Relaxed structures: I41/a ZrGeO4(001) on R-3m Bi2Se3(0001)

3 cells of ZrGeO4(001) on 5 of Bi2Se3(0001), with [110] along [10-10]; the film is strained by +4.3% and +0.4% in the plane and −1.8% along its normal. The learned potential PET-MAD placed the film on the substrate, for up to three pairs of terminations. DFT then relaxed up to 6 Å on each side of the interface, with the rest of the substrate held and the rest of the film rigid, and the same atoms of each slab alone.

The interface (30 Bi, 21 Ge, 84 O, 45 Se and 21 Zr atoms), relaxed in r2SCAN+rVV10:
201
Lattice="0 7.1838 0 -10.3689 -3.5919 0 0 0 60.48" pbc="T T F"
Se -10.361 -3.585 7.204
Se -8.287 0.007 7.204
Se -4.139 0.007 7.204
Se -6.213 3.599 7.204
Se -2.066 3.599 7.204
Bi -8.289 -2.388 8.743
Bi -10.363 1.204 8.743
Bi -6.215 1.204 8.743
Bi -2.067 1.204 8.743
Bi -4.141 4.795 8.743
Se -10.364 -1.194 10.679
Se -6.216 -1.194 10.679
Se -8.29 2.398 10.679
Se -4.143 2.398 10.679
Se -2.069 5.99 10.679
Bi -8.295 0 12.598
Bi -4.148 0 12.598
Bi 0 0 12.598
Bi -6.221 3.592 12.598
Bi -2.074 3.592 12.598
Se -8.295 -2.395 14.157
Se -6.221 1.197 14.157
Se -2.074 1.197 14.157
Se -4.148 4.789 14.157
Se 0 4.789 14.157
Se -6.221 -1.197 16.904
Se -8.295 2.395 16.904
Se -4.148 2.395 16.904
Se 0 2.395 16.904
Se -2.074 5.986 16.904
Bi -8.295 0 18.462
Bi -4.148 0 18.462
Bi 0 0 18.462
Bi -6.221 3.592 18.462
Bi -2.074 3.592 18.462
Se -8.295 -2.395 20.398
Se -6.221 1.197 20.398
Se -2.074 1.197 20.398
Se -4.148 4.789 20.398
Se 0 4.789 20.398
Bi -6.221 -1.197 22.333
Bi -8.295 2.395 22.333
Bi -4.148 2.395 22.333
Bi 0 2.395 22.333
Bi -2.074 5.986 22.333
Se -8.295 0 23.892
Se -4.148 0 23.892
Se 0 0 23.892
Se -6.221 3.592 23.892
Se -2.074 3.592 23.892
Se -8.295 -2.395 26.639
Se -6.221 1.197 26.639
Se -2.074 1.197 26.639
Se -4.148 4.789 26.639
Se 0 4.789 26.639
Bi -6.221 -1.197 28.197
Bi -8.295 2.395 28.197
Bi -4.148 2.395 28.197
Bi 0 2.395 28.197
Bi -2.074 5.986 28.197
Se -8.294 0.019 30.13
Se -4.139 0.005 30.148
Se -0.006 0.005 30.104
Se -6.207 3.56 30.129
Se -2.089 3.587 30.113
Bi -10.364 1.183 32.019
Bi -6.222 1.171 32.045
Bi -2.074 1.184 32.05
Bi -8.298 -2.406 32.051
Bi -4.143 4.777 32.101
Se -8.33 2.387 33.545
Se -10.312 -1.173 33.587
Se -6.241 -1.245 33.628
Se -4.125 2.377 33.598
Se -2.095 6.005 33.618
O -4.612 0.406 36.09
O -7.827 0.69 36.089
O -0.915 0.708 36.088
O -1.157 4.016 36.088
O -8.065 4.057 36.092
O -4.369 4.338 36.09
Ge -9.676 -3.016 36.828
Ge -6.218 0.565 36.828
Ge -2.763 4.167 36.826
Zr -9.677 0.562 37.011
Zr -2.764 0.562 37.006
Zr -6.216 4.184 37.01
O -9.429 -1.44 37.706
O -6.473 -1.005 37.715
O -5.966 2.158 37.675
O -9.921 2.58 37.685
O -3.024 2.58 37.683
O -2.502 5.744 37.703
O -4.152 0.366 38.725
O -8.29 0.777 38.726
O -1.375 0.775 38.724
O -7.605 3.96 38.725
O -0.695 3.957 38.726
O -4.829 4.37 38.726
Zr -7.947 -1.224 39.524
Ge -4.491 -1.223 39.481
Ge -7.948 2.369 39.473
Zr -4.491 2.368 39.515
Ge -1.033 2.365 39.476
Zr -1.036 5.958 39.519
O -6.435 1.997 40.347
O -9.894 -1.594 40.357
O -6 -0.856 40.361
O -9.458 2.738 40.351
O -2.546 2.737 40.35
O -2.98 5.59 40.356
O -7.714 -2.656 41.261
O -8.181 0.209 41.261
O -1.269 0.209 41.261
O -4.258 0.935 41.261
O -4.725 3.801 41.261
O -0.801 4.527 41.261
Zr -9.675 -3.021 42.105
Zr -6.219 0.571 42.105
Zr -2.763 4.163 42.105
Ge -9.676 0.571 42.164
Ge -2.763 0.571 42.164
Ge -6.22 4.162 42.164
O -5.88 -1.456 42.975
O -10.02 -0.996 42.972
O -3.107 -0.996 42.972
O -9.337 2.136 42.975
O -2.424 2.136 42.975
O -6.563 2.596 42.972
O -8.288 -2.791 43.849
O -7.611 0.341 43.849
O -0.699 0.341 43.849
O -4.832 0.801 43.849
O -4.155 3.933 43.849
O -1.376 4.393 43.849
Ge -7.946 -1.225 44.662
Zr -4.491 -1.224 44.719
Zr -7.947 2.368 44.719
Ge -4.49 2.366 44.662
Zr -1.035 2.368 44.719
Ge -1.034 5.958 44.662
O -6.453 -1.589 45.563
O -9.442 -0.862 45.563
O -2.529 -0.862 45.563
O -9.909 2.003 45.563
O -2.996 2.003 45.563
O -5.985 2.729 45.563
O -4.725 0.209 46.444
O -7.714 0.935 46.445
O -0.801 0.935 46.445
O -8.181 3.801 46.444
O -1.269 3.801 46.444
O -4.258 4.527 46.445
Ge -9.676 -3.021 47.347
Zr -9.675 0.571 47.288
Ge -6.22 0.571 47.347
Zr -2.763 0.571 47.288
Zr -6.219 4.163 47.288
Ge -2.763 4.162 47.347
O -9.337 -1.456 48.158
O -6.563 -0.996 48.155
O -5.88 2.136 48.158
O -10.02 2.596 48.155
O -3.107 2.596 48.155
O -2.424 5.728 48.158
O -4.152 0.352 49.054
O -8.289 0.789 49.053
O -1.376 0.789 49.053
O -7.608 3.944 49.054
O -0.696 3.944 49.054
O -4.833 4.381 49.053
Ge -4.491 -1.226 49.844
Ge -7.947 2.366 49.844
Ge -1.035 2.366 49.844
Zr -7.949 -1.226 49.911
Zr -4.493 2.366 49.911
Zr -1.036 5.958 49.911
O -9.888 -1.6 50.696
O -6.01 -0.853 50.694
O -6.431 1.992 50.696
O -9.466 2.739 50.694
O -2.553 2.739 50.694
O -2.975 5.584 50.696
O -8.156 0.274 51.716
O -1.244 0.274 51.716
O -4.282 0.864 51.716
O -4.7 3.866 51.716
O -7.738 4.456 51.716
O -0.826 4.456 51.716
Zr -9.675 -3.024 52.404
Zr -6.219 0.568 52.404
Zr -2.763 4.16 52.404
Ge -9.676 0.568 52.655
Ge -2.763 0.568 52.655
Ge -6.22 4.16 52.655
O -6.076 -1.364 53.322
O -9.82 -1.092 53.322
O -9.532 2.228 53.322
O -2.619 2.228 53.322
O -6.364 2.5 53.322
O -2.907 6.092 53.322

The strained slab of I41/a ZrGeO4(001) alone (21 Ge, 84 O and 21 Zr atoms), relaxed in r2SCAN+rVV10:
126
Lattice="0 7.1838 0 -10.3689 -3.5919 0 0 0 30.72" pbc="T T F"
O -4.607 0.43 6.739
O -7.834 0.7 6.737
O -0.921 0.7 6.738
O -8.063 4.022 6.739
O -1.151 4.022 6.738
O -4.377 4.292 6.738
Ge -9.677 -3.026 7.474
Ge -6.221 0.566 7.474
Ge -2.764 4.157 7.474
Zr -9.676 0.565 7.675
Zr -2.764 0.565 7.675
Zr -6.22 4.157 7.675
O -9.427 -1.448 8.35
O -2.513 5.736 8.35
O -6.47 -1.013 8.35
O -5.97 2.144 8.35
O -9.927 2.579 8.35
O -3.014 2.578 8.35
O -4.15 0.361 9.388
O -8.29 0.77 9.388
O -1.377 0.77 9.387
O -7.606 3.952 9.388
O -0.693 3.953 9.388
O -4.833 4.362 9.388
Ge -4.49 -1.231 10.138
Ge -7.947 2.361 10.138
Ge -1.034 2.361 10.138
Zr -7.947 -1.231 10.181
Zr -4.49 2.361 10.181
Zr -1.034 5.953 10.181
O -9.892 -1.601 11.013
O -6.002 -0.861 11.014
O -6.435 1.991 11.014
O -9.458 2.731 11.014
O -2.545 2.731 11.015
O -2.979 5.583 11.014
O -7.713 -2.663 11.923
O -8.181 0.203 11.923
O -1.268 0.203 11.923
O -4.257 0.929 11.923
O -4.724 3.795 11.923
O -0.8 4.521 11.923
Zr -9.674 -3.028 12.766
Ge -9.675 0.564 12.825
Zr -6.218 0.564 12.766
Ge -2.762 0.564 12.825
Ge -6.219 4.156 12.825
Zr -2.762 4.156 12.766
O -5.879 -1.462 13.637
O -10.019 -1.002 13.634
O -3.106 -1.002 13.634
O -9.336 2.13 13.637
O -2.423 2.13 13.637
O -6.562 2.59 13.634
O -8.287 -2.797 14.511
O -7.61 0.334 14.51
O -0.698 0.334 14.51
O -4.831 0.794 14.511
O -4.154 3.926 14.51
O -1.375 4.386 14.511
Ge -7.945 -1.232 15.323
Ge -4.489 2.36 15.323
Ge -1.033 5.952 15.323
Zr -4.49 -1.23 15.381
Zr -7.947 2.362 15.381
Zr -1.034 2.362 15.381
O -6.452 -1.596 16.225
O -9.441 -0.869 16.225
O -2.528 -0.869 16.225
O -9.908 1.996 16.225
O -2.995 1.996 16.225
O -5.984 2.723 16.225
O -4.724 0.203 17.106
O -7.713 0.929 17.106
O -0.8 0.929 17.106
O -8.181 3.795 17.106
O -1.268 3.795 17.106
O -4.257 4.521 17.106
Zr -9.674 0.564 17.949
Zr -2.762 0.564 17.949
Zr -6.218 4.156 17.949
Ge -9.675 -3.028 18.008
Ge -6.219 0.564 18.008
Ge -2.762 4.156 18.008
O -9.336 -1.462 18.82
O -6.562 -1.002 18.817
O -5.879 2.13 18.82
O -10.019 2.59 18.817
O -3.106 2.59 18.817
O -2.423 5.722 18.82
O -4.151 0.345 19.716
O -8.288 0.783 19.715
O -1.375 0.783 19.715
O -7.607 3.937 19.716
O -0.695 3.937 19.716
O -4.832 4.374 19.715
Ge -4.49 -1.233 20.506
Ge -7.946 2.359 20.506
Ge -1.034 2.359 20.506
Zr -7.948 -1.233 20.573
Zr -4.492 2.359 20.573
Zr -1.036 5.951 20.573
O -9.887 -1.607 21.358
O -6.009 -0.859 21.356
O -6.43 1.985 21.358
O -9.465 2.733 21.356
O -2.553 2.733 21.356
O -2.974 5.577 21.358
O -8.156 0.267 22.378
O -1.243 0.267 22.378
O -4.281 0.857 22.378
O -4.699 3.859 22.378
O -7.737 4.449 22.378
O -0.825 4.449 22.378
Zr -9.675 -3.03 23.065
Zr -6.218 0.561 23.065
Zr -2.762 4.153 23.065
Ge -9.675 0.561 23.317
Ge -2.762 0.561 23.317
Ge -6.219 4.153 23.317
O -6.075 -1.37 23.983
O -9.819 -1.099 23.983
O -9.531 2.222 23.983
O -2.619 2.222 23.983
O -6.363 2.493 23.983
O -2.907 6.085 23.983
